Relaxed structures: Fd-3m LaMg2(100) on Im-3m W(110)

3 cells of LaMg2(100) on 16 of W(110), with [001] along [1-10]; the film is strained by +2.0% and −3.8% in the plane and +0.7% along its normal. The learned potential PET-MAD placed the film on the substrate, for up to three pairs of terminations. DFT then relaxed up to 6 Å on each side of the interface, with the rest of the substrate held and the rest of the film rigid, and the same atoms of each slab alone.

The interface (18 La, 36 Mg and 96 W atoms), relaxed in r2SCAN+rVV10:
150
Lattice="-7.295 5.1584 0 -10.9426 -7.7376 0 0 0 38.4" pbc="T T F"
W -12.765 -6.445 6.919
W -10.03 -6.445 6.919
W -16.413 -3.866 6.919
W -13.677 -3.866 6.919
W -10.942 -3.866 6.919
W -8.206 -3.866 6.919
W -5.47 -3.866 6.919
W -14.589 -1.287 6.919
W -11.854 -1.287 6.919
W -9.118 -1.287 6.919
W -6.382 -1.287 6.919
W -3.647 -1.287 6.919
W -10.03 1.292 6.919
W -7.294 1.292 6.919
W -4.559 1.292 6.919
W -8.206 3.872 6.919
W -10.941 -7.736 9.07
W -14.589 -5.157 9.07
W -11.853 -5.157 9.07
W -9.118 -5.157 9.07
W -15.501 -2.578 9.07
W -12.765 -2.578 9.07
W -10.03 -2.578 9.07
W -7.294 -2.578 9.07
W -4.558 -2.578 9.07
W -13.677 0.001 9.07
W -10.941 0.001 9.07
W -8.206 0.001 9.07
W -5.47 0.001 9.07
W -2.734 0.001 9.07
W -9.118 2.58 9.07
W -6.382 2.58 9.07
W -10.031 -6.448 11.298
W -13.678 -3.869 11.298
W -10.943 -3.869 11.298
W -8.207 -3.869 11.298
W -5.471 -3.869 11.298
W -14.59 -1.29 11.298
W -11.855 -1.29 11.298
W -9.119 -1.29 11.298
W -6.383 -1.29 11.298
W -3.648 -1.29 11.298
W -10.031 1.29 11.298
W -7.295 1.29 11.298
W -4.559 1.29 11.298
W -1.824 1.29 11.298
W -8.207 3.869 11.298
W -5.471 3.869 11.298
W -11.851 -5.162 13.526
W -9.119 -5.158 13.532
W -15.503 -2.588 13.52
W -12.767 -2.579 13.528
W -10.03 -2.57 13.52
W -7.3 -2.57 13.539
W -4.559 -2.571 13.53
W -13.683 0.004 13.526
W -10.94 0.007 13.537
W -8.21 0.004 13.538
W -5.474 -0.002 13.538
W -2.737 -0.007 13.53
W -9.117 2.582 13.538
W -6.38 2.575 13.538
W -3.651 2.573 13.537
W -7.291 5.149 13.539
W -10.928 -3.846 15.743
W -5.468 -3.834 15.738
W -14.606 -1.312 15.743
W -1.828 1.255 15.738
W -10.011 -6.471 15.767
W -13.683 -3.865 15.759
W -8.228 -3.845 15.766
W -11.85 -1.293 15.759
W -9.124 -1.282 15.804
W -6.386 -1.283 15.787
W -3.648 -1.289 15.792
W -10.039 1.297 15.775
W -7.296 1.29 15.771
W -4.552 1.283 15.776
W -8.205 3.863 15.788
W -5.467 3.862 15.804
W -11.822 -5.163 17.774
W -13.711 0.006 17.772
W -9.119 -5.157 17.994
W -15.452 -2.587 18.027
W -12.766 -2.578 17.987
W -10.081 -2.569 18.026
W -4.613 -2.564 18.019
W -8.23 -0.041 17.973
W -5.47 -0.021 17.996
W -2.684 -0.014 18.021
W -10.938 0.064 17.973
W -3.653 2.517 17.974
W -9.123 2.601 17.996
W -6.361 2.621 17.974
W -18.179 -2.561 18.054
W -7.355 -2.597 18.053
La -12.224 -5.181 20.285
La -13.323 0.031 20.284
La -7.303 1.29 20.337
Mg -15.628 -4.26 20.535
Mg -9.922 -0.894 20.537
Mg -3.98 0.437 20.53
Mg -10.622 2.153 20.532
Mg -9.171 -3.694 20.577
Mg -16.375 -1.459 20.577
La -6.482 -1.707 21.107
La -8.121 4.292 21.109
La -12.776 -2.575 21.969
Mg -10.615 -5.393 23.073
Mg -7.639 -4.912 23.072
Mg -11.809 0.643 23.075
Mg -8.904 1.088 23.092
Mg -5.704 1.504 23.092
Mg -2.799 1.948 23.074
La -15.89 -2.973 23.973
La -9.661 -2.171 23.973
La -3.657 -1.283 24
Mg -12.471 -4.079 25.203
Mg -6.391 -3.219 25.203
Mg -13.079 -1.07 25.203
Mg -6.999 -0.21 25.203
Mg -0.92 0.65 25.203
Mg -7.607 2.799 25.203
La -9.127 -5.153 26.305
La -10.343 0.865 26.305
La -4.264 1.725 26.305
Mg -14.297 -2.779 27.379
Mg -11.255 -2.371 27.378
Mg -8.217 -1.92 27.379
Mg -5.176 -1.512 27.378
Mg -2.138 -1.06 27.379
Mg -6.391 4.506 27.378
La -12.175 -5.582 28.577
La -13.39 0.436 28.577
La -7.311 1.296 28.577
Mg -15.495 -4.493 29.556
Mg -9.416 -3.633 29.556
Mg -16.139 -1.521 29.56
Mg -10.06 -0.661 29.56
Mg -3.981 0.199 29.56
Mg -10.632 2.385 29.556
La -12.782 -2.58 30.597
La -6.703 -1.72 30.597
La -7.919 4.298 30.597
Mg -10.666 -5.338 31.641
Mg -7.6 -4.973 31.643
Mg -11.882 0.68 31.641
Mg -8.816 1.046 31.643
Mg -5.803 1.54 31.641
Mg -2.737 1.905 31.643

The strained slab of Fd-3m LaMg2(100) alone (18 La and 36 Mg atoms), relaxed in r2SCAN+rVV10:
54
Lattice="-7.295 5.1584 0 -10.9426 -7.7376 0 0 0 25.6" pbc="T T F"
La -12.278 -5.012 6.949
La -13.285 -0.139 6.948
La -7.308 1.286 6.954
Mg -9.238 -3.643 7.71
Mg -16.324 -1.51 7.711
Mg -3.967 0.268 7.677
Mg -10.65 2.314 7.677
Mg -15.571 -4.379 7.752
Mg -9.992 -0.775 7.752
La -12.781 -2.577 8.839
La -6.603 -1.694 8.852
La -8.017 4.279 8.855
Mg -13.71 -5.759 9.934
Mg -10.691 -5.345 9.944
Mg -7.576 -4.967 9.944
Mg -11.852 0.606 9.934
Mg -8.822 1.065 9.961
Mg -5.797 1.518 9.961
La -3.663 -1.288 11.035
La -15.859 -2.969 11.078
La -9.704 -2.185 11.078
Mg -12.477 -4.081 12.165
Mg -6.398 -3.222 12.165
Mg -13.085 -1.072 12.165
Mg -7.005 -0.213 12.165
Mg -0.926 0.647 12.165
Mg -7.613 2.796 12.165
La -9.133 -5.156 13.268
La -10.349 0.862 13.268
La -4.27 1.722 13.268
Mg -14.303 -2.782 14.342
Mg -11.261 -2.374 14.341
Mg -8.223 -1.922 14.342
Mg -5.182 -1.514 14.341
Mg -2.144 -1.063 14.342
Mg -6.398 4.504 14.341
La -12.181 -5.585 15.54
La -13.397 0.433 15.54
La -7.317 1.293 15.54
Mg -15.502 -4.496 16.519
Mg -9.422 -3.636 16.519
Mg -16.145 -1.524 16.523
Mg -10.066 -0.664 16.523
Mg -3.987 0.196 16.523
Mg -10.638 2.382 16.519
La -12.788 -2.582 17.559
La -6.709 -1.723 17.559
La -7.925 4.295 17.559
Mg -10.672 -5.341 18.603
Mg -7.606 -4.975 18.606
Mg -11.888 0.677 18.603
Mg -8.822 1.043 18.606
Mg -5.809 1.537 18.603
Mg -2.743 1.903 18.606

The interface (18 La, 36 Mg and 96 W atoms), relaxed in r2SCAN+rVV10:
150
Lattice="-7.295 5.1584 0 -10.9426 -7.7376 0 0 0 38.4" pbc="T T F"
W -12.765 -6.445 6.689
W -10.03 -6.445 6.689
W -16.413 -3.866 6.689
W -13.677 -3.866 6.689
W -10.942 -3.866 6.689
W -8.206 -3.866 6.689
W -5.47 -3.866 6.689
W -14.589 -1.287 6.689
W -11.854 -1.287 6.689
W -9.118 -1.287 6.689
W -6.382 -1.287 6.689
W -3.647 -1.287 6.689
W -10.03 1.292 6.689
W -7.294 1.292 6.689
W -4.559 1.292 6.689
W -8.206 3.872 6.689
W -10.941 -7.736 8.84
W -14.589 -5.157 8.84
W -11.853 -5.157 8.84
W -9.118 -5.157 8.84
W -15.501 -2.578 8.84
W -12.765 -2.578 8.84
W -10.03 -2.578 8.84
W -7.294 -2.578 8.84
W -4.558 -2.578 8.84
W -13.677 0.001 8.84
W -10.941 0.001 8.84
W -8.206 0.001 8.84
W -5.47 0.001 8.84
W -2.734 0.001 8.84
W -9.118 2.58 8.84
W -6.382 2.58 8.84
W -10.031 -6.448 11.068
W -13.678 -3.869 11.068
W -10.943 -3.869 11.068
W -8.207 -3.869 11.068
W -5.471 -3.869 11.068
W -14.59 -1.29 11.068
W -11.855 -1.29 11.068
W -9.119 -1.29 11.068
W -6.383 -1.29 11.068
W -3.648 -1.29 11.068
W -10.031 1.29 11.068
W -7.295 1.29 11.068
W -4.559 1.29 11.068
W -1.824 1.29 11.068
W -8.207 3.869 11.068
W -5.471 3.869 11.068
W -10.942 -7.736 13.298
W -14.588 -5.158 13.297
W -11.85 -5.155 13.299
W -9.117 -5.156 13.302
W -15.5 -2.579 13.301
W -12.763 -2.579 13.304
W -10.031 -2.577 13.317
W -7.299 -2.582 13.308
W -4.565 -2.581 13.301
W -13.678 -0.002 13.312
W -10.946 -0.002 13.304
W -8.209 -0.003 13.302
W -5.477 -0.002 13.298
W -2.738 0.001 13.298
W -9.124 2.578 13.302
W -6.387 2.579 13.295
W -12.765 -6.446 15.528
W -10.032 -6.447 15.527
W -13.669 -3.881 15.535
W -14.584 -1.282 15.542
W -6.388 -1.287 15.542
W -3.656 -1.288 15.526
W -10.034 1.291 15.527
W -7.301 1.29 15.528
W -4.573 1.292 15.524
W -8.207 3.866 15.532
W -5.472 3.864 15.521
W -10.933 -3.869 15.557
W -8.208 -3.872 15.572
W -11.851 -1.291 15.569
W -9.138 -1.296 15.553
W -12.769 1.283 15.554
W -10.947 -7.726 17.73
W -15.483 -2.622 17.665
W -12.742 -2.592 17.729
W -7.285 -2.586 17.745
W -4.581 -2.628 17.71
W -8.182 0.02 17.698
W -2.745 0.021 17.676
W -9.141 2.581 17.731
W -6.396 2.599 17.741
W -3.648 2.556 17.733
W -11.84 -5.166 17.762
W -9.117 -5.144 17.753
W -10.002 -2.538 17.848
W -13.703 -0.033 17.849
W -10.999 -0.027 17.783
W -5.484 -0.006 17.767
Mg -3.686 -1.22 19.891
Mg -13.688 -3.867 20.049
Mg -7.96 -3.987 20.11
Mg -1.799 1.164 20.128
Mg -7.961 3.692 20.116
Mg -10.838 -4.105 20.27
La -16.35 -1.881 20.333
Mg -6.531 -1.301 20.26
La -9.226 0.458 20.28
Mg -12.13 -1.42 20.364
Mg -12.411 1.386 20.386
La -5.342 1.758 20.461
La -9.094 -2.27 22.564
La -2.716 -1.6 22.704
La -15.402 -3.431 22.76
Mg -14.165 -0.102 22.911
Mg -12.91 -5.937 23.1
Mg -9.89 -5.523 23.247
Mg -11.108 0.393 23.224
Mg -7.829 0.873 23.311
Mg -4.885 1.083 23.575
La -5.923 -2.058 23.924
La -11.959 -2.783 24.103
La -7.111 4.151 24.299
Mg -14.649 -4.759 25.559
Mg -8.57 -3.899 25.559
Mg -15.257 -1.75 25.559
Mg -9.178 -0.89 25.559
Mg -3.099 -0.03 25.559
Mg -9.786 2.119 25.559
La -11.302 -5.832 26.594
La -12.518 0.186 26.594
La -6.439 1.046 26.594
Mg -16.488 -3.467 27.734
Mg -13.434 -3.034 27.722
Mg -10.409 -2.608 27.734
Mg -7.355 -2.174 27.722
Mg -4.329 -1.748 27.734
Mg -8.571 3.844 27.722
La -8.261 -5.415 28.858
La -9.477 0.603 28.858
La -3.397 1.463 28.858
Mg -11.667 -4.356 29.901
Mg -5.588 -3.496 29.901
Mg -6.804 2.522 29.901
Mg -10.99 -7.338 30.001
Mg -12.206 -1.32 30.001
Mg -6.127 -0.46 30.001
La -14.963 -3.364 30.835
La -8.884 -2.504 30.835
La -2.805 -1.645 30.835
Mg -14.412 -0.142 31.866
Mg -8.333 0.717 31.866
Mg -2.254 1.577 31.866

The strained slab of Fd-3m LaMg2(100) alone (18 La and 36 Mg atoms), relaxed in r2SCAN+rVV10:
54
Lattice="-7.295 5.1584 0 -10.9426 -7.7376 0 0 0 25.92" pbc="T T F"
Mg -7.884 -2.234 6.516
Mg -10.846 -2.735 6.57
Mg -4.67 -1.597 6.636
La -10.059 0.625 7.548
La -8.838 -5.602 7.604
La -4.075 1.737 7.624
Mg -6.088 -3.561 8.548
Mg -12.838 -1.441 8.512
Mg -0.791 0.332 8.514
Mg -12.189 -4.399 8.618
Mg -6.698 -0.368 8.555
Mg -7.338 2.62 8.584
La -9.447 -2.404 9.568
La -15.577 -3.277 9.685
La -3.42 -1.608 9.743
Mg -10.358 -5.665 10.767
Mg -14.634 -0.099 10.753
Mg -11.584 0.334 10.758
Mg -8.575 0.814 10.754
Mg -5.523 1.264 10.787
Mg -2.514 1.664 10.77
La -6.47 -1.991 11.849
La -12.485 -2.879 11.921
La -7.648 4.066 11.914
Mg -9.171 -3.944 13.012
Mg -15.859 -1.795 13.012
Mg -9.779 -0.935 13.012
Mg -3.7 -0.075 13.012
Mg -10.387 2.074 13.012
Mg -4.308 2.934 13.012
La -11.903 -5.877 14.047
La -13.119 0.141 14.047
La -7.04 1 14.047
Mg -14.035 -3.079 15.175
Mg -11.01 -2.653 15.187
Mg -7.956 -2.219 15.175
Mg -4.931 -1.793 15.187
Mg -9.172 3.799 15.175
Mg -6.146 4.225 15.187
La -8.862 -5.46 16.311
La -10.078 0.558 16.311
La -3.999 1.417 16.311
Mg -12.268 -4.401 17.353
Mg -6.189 -3.541 17.353
Mg -7.405 2.477 17.353
Mg -12.807 -1.365 17.454
Mg -6.728 -0.506 17.454
Mg -0.649 0.354 17.454
La -15.565 -3.409 18.287
La -9.485 -2.55 18.287
La -3.406 -1.69 18.287
Mg -7.718 -5.346 19.319
Mg -8.934 0.672 19.319
Mg -2.855 1.532 19.319

The interface (18 La, 36 Mg and 96 W atoms), relaxed in r2SCAN+rVV10:
150
Lattice="-7.295 5.1584 0 -10.9426 -7.7376 0 0 0 38.4" pbc="T T F"
W -12.765 -6.445 6.755
W -10.03 -6.445 6.755
W -16.413 -3.866 6.755
W -13.677 -3.866 6.755
W -10.942 -3.866 6.755
W -8.206 -3.866 6.755
W -5.47 -3.866 6.755
W -14.589 -1.287 6.755
W -11.854 -1.287 6.755
W -9.118 -1.287 6.755
W -6.382 -1.287 6.755
W -3.647 -1.287 6.755
W -10.03 1.292 6.755
W -7.294 1.292 6.755
W -4.559 1.292 6.755
W -8.206 3.872 6.755
W -10.941 -7.736 8.906
W -14.589 -5.157 8.906
W -11.853 -5.157 8.906
W -9.118 -5.157 8.906
W -15.501 -2.578 8.906
W -12.765 -2.578 8.906
W -10.03 -2.578 8.906
W -7.294 -2.578 8.906
W -4.558 -2.578 8.906
W -13.677 0.001 8.906
W -10.941 0.001 8.906
W -8.206 0.001 8.906
W -5.47 0.001 8.906
W -2.734 0.001 8.906
W -9.118 2.58 8.906
W -6.382 2.58 8.906
W -10.031 -6.448 11.134
W -13.678 -3.869 11.134
W -10.943 -3.869 11.134
W -8.207 -3.869 11.134
W -5.471 -3.869 11.134
W -14.59 -1.29 11.134
W -11.855 -1.29 11.134
W -9.119 -1.29 11.134
W -6.383 -1.29 11.134
W -3.648 -1.29 11.134
W -10.031 1.29 11.134
W -7.295 1.29 11.134
W -4.559 1.29 11.134
W -1.824 1.29 11.134
W -8.207 3.869 11.134
W -5.471 3.869 11.134
W -14.596 -5.151 13.371
W -11.865 -5.151 13.367
W -9.127 -5.154 13.368
W -15.512 -2.575 13.368
W -12.772 -2.574 13.37
W -10.028 -2.579 13.364
W -7.287 -2.584 13.368
W -4.549 -2.587 13.367
W -13.681 0 13.364
W -10.937 -0.006 13.37
W -8.197 -0.004 13.368
W -5.466 -0.005 13.376
W -2.736 0 13.367
W -0.005 0.005 13.376
W -9.113 2.571 13.37
W -6.383 2.579 13.364
W -12.784 -6.424 15.602
W -10.055 -6.425 15.612
W -13.707 -3.862 15.619
W -10.957 -3.858 15.606
W -8.207 -3.869 15.602
W -16.414 -3.849 15.613
W -14.61 -1.274 15.597
W -11.854 -1.29 15.585
W -9.098 -1.306 15.597
W -6.359 -1.312 15.611
W -3.63 -1.313 15.601
W -12.752 1.279 15.606
W -10.002 1.282 15.619
W -7.295 1.27 15.613
W -4.56 1.297 15.6
W -8.206 3.862 15.6
W -2.736 0.001 17.721
W -6.384 2.579 17.738
W -11.92 -5.12 17.812
W -9.13 -5.108 17.821
W -15.579 -2.565 17.827
W -10.01 -2.573 17.764
W -7.282 -2.629 17.821
W -4.494 -2.618 17.811
W -12.825 -2.535 17.772
W -13.697 -0.005 17.765
W -10.884 -0.044 17.772
W -8.129 -0.013 17.826
W -5.409 -0.032 17.791
W -0.063 0.031 17.791
W -14.637 -5.112 17.887
W -9.072 2.534 17.885
Mg -11.434 -3.195 20.109
Mg -12.268 0.617 20.11
Mg -10.597 -6.086 20.168
Mg -5.812 -1.652 20.169
Mg -6.339 1.14 20.175
Mg -6.412 4.02 20.174
La -2.731 -0.004 20.531
La -14.581 -1.764 20.618
La -9.119 -0.812 20.617
Mg -12.709 -4.667 22.248
Mg -10.988 2.086 22.249
Mg -9.683 -4.144 22.293
Mg -6.717 -3.592 22.298
Mg -7.956 2.398 22.274
Mg -4.797 2.762 22.273
La -11.848 -1.29 23.291
La -10.572 -7.349 23.39
La -5.828 -0.385 23.39
Mg -7.866 -5.395 24.419
Mg -14.541 -3.23 24.389
Mg -8.535 -2.342 24.418
Mg -2.432 -1.482 24.415
Mg -9.155 0.651 24.389
Mg -3.026 1.483 24.416
La -11.239 -4.3 25.559
La -5.16 -3.44 25.559
La -6.376 2.578 25.559
Mg -16.407 -1.936 26.662
Mg -13.367 -1.506 26.662
Mg -10.327 -1.076 26.662
Mg -7.288 -0.646 26.662
Mg -4.248 -0.216 26.662
Mg -1.208 0.214 26.662
La -14.281 -4.726 27.73
La -8.202 -3.867 27.73
La -9.418 2.151 27.73
Mg -10.93 -5.806 28.834
Mg -11.542 -2.798 28.83
Mg -5.463 -1.938 28.83
Mg -12.146 0.212 28.834
Mg -6.066 1.071 28.834
Mg -6.679 4.08 28.83
La -14.888 -1.724 29.962
La -8.808 -0.865 29.962
La -2.729 -0.005 29.962
Mg -12.771 -4.562 31.041
Mg -9.712 -4.045 31.046
Mg -6.691 -3.702 31.041
Mg -10.928 1.973 31.046
Mg -7.907 2.316 31.041
Mg -4.849 2.833 31.046
La -10.629 -7.312 31.82
La -11.845 -1.294 31.82
La -5.766 -0.434 31.82

The strained slab of Fd-3m LaMg2(100) alone (18 La and 36 Mg atoms), relaxed in r2SCAN+rVV10:
54
Lattice="-7.295 5.1584 0 -10.9426 -7.7376 0 0 0 25.6" pbc="T T F"
Mg -10.916 -5.806 6.938
Mg -11.572 -2.79 6.939
Mg -5.49 -1.931 6.94
Mg -12.132 0.209 6.941
Mg -6.052 1.069 6.938
Mg -6.706 4.087 6.938
La -14.894 -1.718 7.988
La -8.808 -0.861 7.984
La -2.731 0 7.983
Mg -12.774 -4.534 9.054
Mg -9.704 -4.064 9.051
Mg -6.695 -3.673 9.055
Mg -10.92 1.954 9.052
Mg -7.911 2.345 9.053
Mg -4.84 2.813 9.051
La -10.625 -7.307 10.025
La -11.844 -1.289 10.029
La -5.767 -0.428 10.028
Mg -7.901 -5.384 11.233
Mg -14.574 -3.213 11.231
Mg -8.495 -2.353 11.231
Mg -2.414 -1.493 11.23
Mg -9.116 0.634 11.232
Mg -3.037 1.493 11.231
La -11.236 -4.299 12.344
La -5.157 -3.44 12.344
La -6.373 2.578 12.344
Mg -16.404 -1.935 13.446
Mg -13.364 -1.505 13.446
Mg -10.324 -1.075 13.446
Mg -7.285 -0.646 13.446
Mg -4.245 -0.216 13.446
Mg -1.206 0.214 13.446
La -14.278 -4.726 14.515
La -8.199 -3.866 14.515
La -9.415 2.152 14.515
Mg -10.927 -5.806 15.618
Mg -11.54 -2.797 15.614
Mg -5.46 -1.937 15.614
Mg -12.143 0.212 15.618
Mg -6.064 1.072 15.618
Mg -6.676 4.081 15.614
La -14.885 -1.724 16.747
La -8.806 -0.864 16.747
La -2.726 -0.004 16.747
Mg -12.768 -4.561 17.825
Mg -9.709 -4.045 17.83
Mg -6.689 -3.701 17.825
Mg -10.925 1.973 17.83
Mg -7.904 2.317 17.825
Mg -4.846 2.833 17.83
La -10.626 -7.312 18.605
La -11.842 -1.294 18.605
La -5.763 -0.434 18.605
